Relaxed surfaces of Y4Cd3F18 (I-43m)

Miller indices refer to the conventional cell with roughly a = 8.5 Å. A slab's termination, or an adsorbate's site, needn't be the most stable one. Unless it was free, the lattice is the bulk crystal's, which may come from another functional.

A (110) slab (6 Cd, 36 F and 8 Y atoms), relaxed in r2SCAN with the first 18 atoms held:
50
Lattice="7.3438 0 0 -2.4479 6.9238 0 0 0 27.2923" pbc="T T F"
F 3.618 2.634 12.081
F 1.278 4.289 12.081
F 2.698 0.077 12.194
F -0.827 2.569 12.194
F 5.222 4.708 12.806
F 2.698 6.493 12.806
F 0.25 0.354 12.94
Y 1.534 2.17 12.886
Cd 4.896 1.731 13.646
Cd 0 5.193 13.646
F 2.698 3.816 14.352
Y 3.982 5.632 14.407
F 2.774 1.246 14.486
F 0.25 3.031 14.486
F 5.146 3.539 15.099
F 1.621 6.031 15.099
F 6.173 0.828 15.211
F -1.278 6.096 15.211
F 0.044 1.972 6.769
Cd 5.482 1.279 7.746
F 3.529 2.372 7.836
F 2.303 6.327 8.346
Y 1.409 2.083 8.464
F -0.002 0.357 8.731
F -1.015 2.929 8.98
F 1.423 4.07 9.241
F 2.555 0.392 9.266
Y 1.394 5.963 10.353
F 5.122 1.036 10.465
F 3.634 5.018 10.496
F -0.88 5.209 10.53
F 1.11 1.868 10.716
Y 5.204 3.432 10.727
Cd 4.817 6.859 10.84
Cd 2.369 3.398 16.453
F 3.558 5.33 16.577
Y 0.308 6.894 16.566
F 1.186 1.556 16.796
F 4.016 1.747 16.763
F 0.226 4.498 16.827
Y 6.29 2.501 16.939
F 5.002 3.854 18.027
F 6.319 0.608 18.051
F 1.433 6.391 18.312
F 2.446 3.819 18.562
Y 3.857 5.544 18.829
F -0.145 2.865 18.947
Cd 0.586 4.741 19.546
F -1.367 5.833 19.457
F 2.492 5.434 20.523

A (210) slab (18 Cd, 108 F and 24 Y atoms), relaxed in r2SCAN with the first 90 atoms held:
150
Lattice="8.4798 0 0 0 18.9615 0 0 0 30.1408" pbc="T T F"
F 4.673 3.067 11.948
F 2.619 17.318 11.889
Y 6.898 3.085 11.999
F 5.861 5.351 11.973
F 0 14.263 12.143
Cd 0 0 12.226
Cd 4.24 0 12.226
Cd 0 9.481 12.226
F 2.213 9.481 12.226
F 6.267 9.481 12.226
F 0 4.699 12.309
F 5.861 13.61 12.479
F 4.673 15.894 12.504
Y 6.898 15.877 12.453
F 2.619 1.643 12.564
Y 5.822 7.358 12.934
F 2.619 14.385 12.866
F 8.047 7.306 12.951
F 1.621 12.017 13.01
F 4.24 11.294 13.133
F 0 1.979 13.216
F 5.861 1.256 13.338
Y 1.582 5.915 13.415
F 3.807 5.967 13.398
F 6.859 17.849 13.482
F 6.859 11.63 13.785
F 0.433 16.341 13.844
Y 2.658 16.358 13.896
F 1.621 18.624 13.87
F 4.24 8.574 14.039
F 2.027 3.792 14.122
Cd 4.24 3.792 14.122
F 6.453 3.792 14.122
Cd 0 13.273 14.122
Cd 4.24 13.273 14.122
F 4.24 17.972 14.206
Y 2.658 10.188 14.349
F 1.621 7.922 14.375
F 0.433 10.206 14.401
F 6.859 14.916 14.46
F 3.807 1.618 14.847
Y 1.582 1.669 14.83
F 6.859 8.697 14.763
F 5.861 6.329 14.906
F 0 5.605 15.029
F 4.24 15.252 15.112
F 1.621 14.529 15.235
Y 5.822 0.227 15.311
F 8.047 0.278 15.294
F 2.619 12.161 15.378
F 2.619 5.941 15.681
F 4.673 10.652 15.74
Y 6.898 10.669 15.792
F 5.861 12.936 15.766
F 0 2.886 15.935
Cd 0 7.585 16.018
Cd 4.24 7.585 16.018
Cd 0 17.065 16.018
F 2.213 17.065 16.018
F 6.267 17.065 16.018
F 0 12.283 16.102
Y 6.898 4.5 16.245
F 5.861 2.233 16.271
F 4.673 4.517 16.297
F 2.619 9.228 16.356
F 2.619 3.008 16.659
Y 5.822 14.943 16.726
F 8.047 14.891 16.743
F 1.621 0.64 16.802
F 4.24 18.878 16.925
F 0 9.564 17.008
F 5.861 8.84 17.131
Y 1.582 13.5 17.207
F 3.807 13.551 17.19
F 6.859 6.472 17.274
F 6.859 0.253 17.577
F 0.433 4.964 17.636
Y 2.658 4.981 17.688
F 1.621 7.247 17.662
F 4.24 16.159 17.831
Cd 0 1.896 17.915
Cd 4.24 1.896 17.915
F 2.027 11.377 17.915
Cd 4.24 11.377 17.915
F 6.453 11.377 17.915
F 4.24 6.595 17.998
Y 2.658 17.773 18.141
F 1.621 15.507 18.167
F 0.433 17.79 18.193
F 6.859 3.539 18.252
F 0.996 17.379 7.94
F 3.033 8.874 8.082
F 2.465 6.303 9.262
F 4.133 3.617 9.356
F 3.738 16.447 9.416
F 1.21 3.205 9.453
Y 1.711 17.039 9.747
F 5.905 12.949 9.793
Y 2.634 8.82 10.024
F 1.81 11.033 9.992
F 1.722 14.767 10.001
F 7.28 4.215 10.128
Cd 0.722 5.27 10.111
F 0.423 8.667 10.248
Cd 4.595 14.672 10.226
F 4.214 0.671 10.256
F 1.527 0.313 10.437
Cd 4.183 5.463 10.42
F 4.404 10.184 10.423
F 6.419 15.762 10.398
Y 2.818 2.341 10.47
F 7.163 1.207 11.005
Y 1.444 12.836 11.025
F 3.64 12.851 10.996
F 4.519 7.527 11.057
F 8.465 17.026 11.224
F 7.96 11.585 11.292
Y 5.678 11.575 11.428
F 2.482 4.372 11.504
F 1.803 6.897 11.537
F 6.043 13.961 18.604
F 6.722 16.485 18.637
Y 1.438 9.283 18.713
F 3.72 9.273 18.848
F 4.225 3.832 18.917
F 2.923 0.689 19.136
Y 5.684 8.022 19.116
F 7.88 8.007 19.145
F 0.279 13.331 19.084
F 5.767 1.583 19.704
F 2.18 5.095 19.743
F 0.164 10.674 19.718
Cd 8.422 15.395 19.721
Y 7.058 18.516 19.67
F 8.454 1.225 19.884
Cd 0.355 6.186 19.914
F 4.663 12.19 19.892
Cd 4.962 15.588 20.03
F 3.04 16.643 20.013
F 5.962 6.091 20.139
F 6.05 9.825 20.149
Y 6.874 12.037 20.116
F 1.665 7.909 20.348
Y 5.951 3.818 20.394
F 7.978 4.411 20.724
F 5.45 17.652 20.688
F 8.373 17.241 20.785
F 6.705 14.554 20.879
F 7.273 11.983 22.058
F 5.236 3.479 22.201

A (211) slab (18 Cd, 108 F and 24 Y atoms), relaxed in r2SCAN with the first 56 atoms held:
150
Lattice="11.9923 0 0 0 14.6875 0 0 0 25.8277" pbc="T T F"
F 4.563 6.066 11.112
F 7.429 6.066 11.112
F 4.563 13.41 11.112
F 7.429 13.41 11.112
F 0 7.017 11.254
F 0 14.361 11.254
F 3.838 2.122 11.531
F 8.155 2.122 11.531
F 3.838 9.465 11.531
F 8.155 9.465 11.531
F 5.996 3.726 11.939
F 5.996 11.069 11.939
Cd 2.998 0 12.015
Cd 8.994 0 12.015
Cd 2.998 7.344 12.015
Cd 8.994 7.344 12.015
F 5.996 0.827 12.069
F 0 3.618 12.091
F 5.996 8.17 12.069
F 0 10.962 12.091
Y 2.238 3.361 12.454
Y 9.755 3.361 12.454
Y 2.238 10.705 12.454
Y 9.755 10.705 12.454
F 1.433 1.278 12.919
F 10.559 1.278 12.919
F 1.546 5.722 12.854
F 10.447 5.722 12.854
Y 5.996 5.809 12.868
F 1.433 8.621 12.919
F 10.559 8.621 12.919
F 1.546 13.066 12.854
F 10.447 13.066 12.854
Y 5.996 13.153 12.868
F 3.838 4.646 13.315
F 8.155 4.646 13.315
F 3.838 11.989 13.315
F 8.155 11.989 13.315
Cd 5.996 2.448 13.746
Y 0 7.051 13.746
Cd 5.996 9.792 13.746
Y 0 14.395 13.746
F 4.45 7.094 13.823
F 7.542 7.094 13.823
F 4.45 14.437 13.823
F 7.542 14.437 13.823
F 3.704 2.198 14.1
F 8.288 2.198 14.1
F 3.704 9.542 14.1
F 8.288 9.542 14.1
F 1.433 3.618 14.574
F 10.559 3.618 14.574
F 1.433 10.962 14.574
F 10.559 10.962 14.574
F 5.996 4.569 14.716
F 5.996 11.913 14.716
F 9.105 12.19 7.548
F 2.933 4.575 7.683
F 9.062 4.598 7.698
F 2.924 11.859 7.707
F 1.437 1.429 7.805
F 10.549 1.464 7.817
F 10.305 8.477 7.817
F 1.564 8.552 7.827
F 5.964 5.941 8.354
F 5.974 13.329 8.4
F 0.038 6.092 8.642
Cd 9.538 10.297 8.59
F 0.012 13.47 8.552
F 11.81 10.572 8.673
Cd 2.864 2.633 8.772
Cd 9.13 2.665 8.801
Cd 2.862 9.907 8.805
Y 3.889 5.896 9.036
Y 8.071 5.928 9.027
Y 3.889 13.165 9.045
Y 8.068 13.258 9.029
F 4.531 0.942 9.086
F 7.432 0.929 9.086
F 7.409 8.125 9.149
F 4.558 8.267 9.099
Y 11.988 0.763 9.335
Y 11.937 8.213 9.3
F 7.449 11.012 9.27
F 4.681 3.714 9.41
F 7.283 3.708 9.393
F 4.741 11.029 9.385
F 2.31 14.467 9.847
F 9.668 14.523 9.849
F 9.736 7.001 9.921
F 2.318 7.117 9.902
Cd 0.048 12.147 10.219
Y 5.981 2.158 10.333
Y 6.109 9.484 10.318
F 1.376 2.24 10.371
F 10.631 2.239 10.39
F 9.623 4.508 10.45
F 2.348 4.557 10.426
Cd 11.971 5.006 10.433
F 2.408 11.904 10.439
F 9.657 11.954 10.382
F 1.441 9.532 10.463
F 10.452 9.465 10.493
F 9.835 7.239 14.789
F 2.162 6.972 14.868
F 2.213 14.343 15.034
F 9.78 14.247 15.12
F 0.068 1.093 15.404
F 0.036 8.487 15.43
F 0.055 12.988 15.355
F 11.928 5.735 15.506
Cd 3.011 12.224 15.492
F 5.934 1.187 15.576
Cd 9.582 5.277 15.624
F 5.905 8.59 15.579
Y 8.2 0.908 15.829
Cd 9.294 12.154 15.823
Y 3.672 8.197 15.881
Y 3.611 1.041 16.037
Cd 2.38 4.977 15.997
Y 8.377 8.422 16.186
F 7.619 6.031 16.363
F 4.595 13.61 16.433
F 4.485 5.996 16.464
F 2.178 9.515 16.548
Y 0.116 10.463 16.459
F 4.406 10.719 16.546
F 7.649 10.786 16.499
F 2.124 2.539 16.663
Y 11.822 2.845 16.69
F 7.476 2.995 16.684
F 9.956 9.842 16.717
F 7.627 13.6 16.679
F 9.855 1.666 16.817
F 4.606 3.112 16.841
Y 6.114 4.615 16.846
Y 6.005 12.041 17.135
F 1.601 12.044 17.217
F 10.254 4.186 17.338
F 9.926 7.049 17.285
Cd 0.488 14.002 17.321
F 2.347 6.949 17.359
Cd 0.116 7.045 17.425
F 10.89 12.282 17.422
F 2.558 0.068 17.621
F 0.875 4.662 17.59
F 7.236 8.273 17.871
F 0.057 1.251 18.138
F 0.122 9.086 18.135
F 6.017 12.351 19.097

A (100) slab (9 Cd, 54 F and 12 Y atoms), relaxed in r2SCAN:
75
Lattice="8.4798 0 0 0 8.4798 0 0 0 27.8338" pbc="T T F"
F 0 0 7.487
F 5.011 1.146 7.84
F 7.334 3.469 7.84
F 1.146 5.011 7.84
F 3.469 7.334 7.84
Y 7.026 1.454 8.308
Y 1.454 7.026 8.308
F 2.775 2.775 9.323
F 5.705 5.705 9.323
Cd 4.24 4.24 9.501
Cd 4.24 0 9.633
Cd 0 4.24 9.633
F 2.008 0.141 9.718
F 0.141 2.008 9.718
F 8.338 6.472 9.718
F 6.472 8.338 9.718
F 5.947 2.533 10.023
F 2.533 5.947 10.023
F 3.888 1.582 11.316
Y 1.657 1.657 11.334
F 1.582 3.888 11.316
F 6.897 4.592 11.316
Y 6.823 6.823 11.334
F 4.592 6.897 11.316
F 0 0 11.718
F 4.24 4.24 11.81
F 5.886 0.411 12.31
F 8.069 2.594 12.31
Y 5.821 2.659 12.307
Y 2.659 5.821 12.307
F 0.411 5.886 12.31
F 2.594 8.069 12.31
F 1.653 1.653 13.53
F 6.827 6.827 13.53
Cd 0 0 13.917
Cd 4.24 0 13.917
F 4.24 2.225 13.917
Cd 0 4.24 13.917
F 2.225 4.24 13.917
F 6.255 4.24 13.917
F 4.24 6.255 13.917
F 6.827 1.653 14.304
F 1.653 6.827 14.304
F 2.594 0.411 15.524
F 0.411 2.594 15.524
Y 2.659 2.659 15.527
Y 5.821 5.821 15.527
F 8.069 5.886 15.524
F 5.886 8.069 15.524
F 4.24 4.24 16.024
F 0 0 16.115
F 4.592 1.582 16.518
Y 6.823 1.657 16.5
F 6.897 3.888 16.518
F 1.582 4.592 16.518
Y 1.657 6.823 16.5
F 3.888 6.897 16.518
F 2.533 2.533 17.811
F 5.947 5.947 17.811
F 6.472 0.141 18.116
F 8.338 2.008 18.116
F 0.141 6.472 18.116
F 2.008 8.338 18.116
Cd 4.24 0 18.2
Cd 0 4.24 18.2
Cd 4.24 4.24 18.333
F 5.705 2.775 18.511
F 2.775 5.705 18.511
Y 1.454 1.454 19.526
Y 7.026 7.026 19.526
F 3.469 1.146 19.994
F 1.146 3.469 19.994
F 7.334 5.011 19.994
F 5.011 7.334 19.994
F 0 0 20.347

A (310) slab (12 Cd, 72 F and 16 Y atoms), relaxed in r2SCAN with the first 45 atoms held:
100
Lattice="8.4798 0 0 -4.2399 13.4078 0 0 0 28.9109" pbc="T T F"
F 1.621 1.239 12.108
F 5.861 7.985 12.191
F 0 7.286 12.415
F -3.807 12.383 12.405
F 4.24 0.641 12.532
Y -1.582 12.407 12.454
F 3.807 3.313 12.799
Y 1.582 3.362 12.775
F 2.619 7.711 13.013
Cd 0 9.385 13.115
Cd 4.24 9.385 13.115
F 2.619 11.06 13.216
F -0.433 2.05 13.43
Y 5.822 2.001 13.455
F 0 4.722 13.697
Y -1.582 6.364 13.775
F 4.673 6.388 13.824
F 0 11.485 13.814
F -2.619 10.786 14.038
F 5.861 4.124 14.122
F 2.619 4.946 14.396
Cd 0 0 14.455
F 2.213 0 14.455
F 6.267 0 14.455
F -1.621 8.462 14.515
F 1.621 9.284 14.789
F 1.621 2.622 14.873
F 4.24 1.923 15.096
F 0.433 7.02 15.087
Y 2.658 7.044 15.136
F 4.24 8.686 15.214
Y 1.582 11.406 15.456
F 3.807 11.358 15.48
F 6.859 2.348 15.695
Cd 0 4.022 15.796
Cd 4.24 4.022 15.796
F -1.621 5.697 15.898
Y -2.658 10.046 16.136
F -0.433 10.095 16.112
F 0 12.767 16.378
F 0.433 1.025 16.506
Y 2.658 1.001 16.457
F 4.24 6.122 16.496
F 1.621 5.423 16.72
F -2.619 12.169 16.803
F -0.989 3.935 7.792
F 6.047 6.341 9.144
F 2.282 8.39 9.063
F 6.712 1.747 9.332
Y 6.965 4.278 9.673
F 4.121 12.499 9.742
F 0.198 5.743 9.849
F 4.746 4.077 9.914
F 1.171 12.216 9.916
F -0.615 8.331 10.016
Y 5.77 8.166 10.09
Cd 4.925 0.951 10.286
F -1.233 13.282 10.433
Cd -0.024 1.064 10.561
Y 1.442 7.337 10.597
F 3.868 7.086 10.667
F 0.298 3.204 10.878
F 4.359 9.849 10.895
Y 2.753 11.454 11.036
F 1.505 9.576 11.409
F 6.129 2.754 11.506
F 2.098 5.222 11.654
F 6.521 5.478 11.745
F -1.372 10.428 11.658
F 6.709 0.195 11.769
Cd 4.323 5.211 11.775
F 2.277 7.952 17.142
Cd 0.101 8.123 17.147
F 2.627 3.073 17.272
F -2.101 8.194 17.259
F 1.946 10.51 17.336
F 2.406 13.068 17.279
F 5.683 3.925 17.536
F 4.61 1.577 17.756
Y 6.849 1.812 17.869
F -0.1 3.539 17.973
F 4.571 10.16 18.044
Y 5.672 6.159 18.226
F -0.527 6.249 18.371
Cd 4.253 12.277 18.417
Cd 0.509 11.865 18.598
F 3.594 5.187 18.696
F -1.215 13.056 18.727
Y 1.432 5.044 18.845
F 0.395 9.523 18.953
F -0.124 0.835 19.112
F 4.465 7.706 19.068
Y 2.71 9.066 19.242
Cd 4.313 3.247 19.562
F 1.694 7.041 19.569
F 2.466 11.453 19.571
F 6.036 2.074 19.856
F 5.825 4.95 19.96
F 2.245 3.536 20.154
F 3.074 9.238 21.181

A (211) slab (9 Cd, 54 F and 12 Y atoms), relaxed in r2SCAN with the first 30 atoms held:
75
Lattice="7.3438 0 0 0 11.9923 0 0 0 27.1168" pbc="T T F"
F 6.173 4.563 11.586
F 6.173 7.429 11.586
F 5.222 0 11.728
F 2.774 3.838 12.004
F 2.774 8.155 12.004
F 1.17 5.996 12.413
Cd 4.896 2.998 12.489
F 4.069 5.996 12.543
Cd 4.896 8.994 12.489
F 1.278 0 12.565
Y 1.534 2.238 12.928
Y 1.534 9.755 12.928
F 6.517 1.546 13.328
Y 6.43 5.996 13.342
F 6.517 10.447 13.328
F 3.618 1.433 13.393
F 3.618 10.559 13.393
F 0.25 3.838 13.789
F 0.25 8.155 13.789
Y 5.189 0 14.22
Cd 2.448 5.996 14.22
F 5.146 4.45 14.297
F 5.146 7.542 14.297
F 2.698 3.704 14.574
F 2.698 8.288 14.574
F 1.278 1.433 15.048
F 1.278 10.559 15.048
F 0.326 5.996 15.19
F 5.222 2.158 15.466
F 5.222 9.834 15.466
F 5.131 3.466 7.874
F 5.131 8.526 7.874
F 3.547 1.222 8.205
F 3.547 10.77 8.205
F 0.778 2.563 8.449
F 0.778 9.429 8.449
Cd 2.957 3.12 8.758
Cd 2.957 8.872 8.758
F 6.547 5.996 9.054
F 6.484 0 9.165
Y 6.565 3.799 9.374
Y 6.565 8.194 9.374
F 1.449 4.634 9.663
F 1.449 7.358 9.663
Y 4.391 0 9.763
F 4.142 4.648 9.859
F 4.142 7.344 9.859
Cd 0.918 0 10.208
F 5.126 2.29 10.378
F 5.126 9.702 10.378
F 2.642 1.338 10.731
Y 2.749 5.996 10.749
F 2.642 10.654 10.731
F 0.327 2.423 11.162
F 0.327 9.57 11.162
Cd 7.273 3.018 15.78
Cd 7.273 8.974 15.78
F 3.461 0 15.865
F 3.727 5.996 16.162
F 6.341 0 16.28
Y 3.988 3.742 16.299
Y 3.988 8.25 16.299
Y 1.32 0 16.783
F 1.768 4.358 16.992
F 6.053 4.508 17.024
F 6.053 7.485 17.024
F 1.768 7.634 16.992
F 0.437 1.834 17.535
Y 0.366 5.996 17.541
F 0.437 10.158 17.535
Cd 4.634 0 17.735
F 4.115 2.233 17.797
F 4.115 9.759 17.797
F 2.616 0 18.48
F 0.351 5.996 19.516
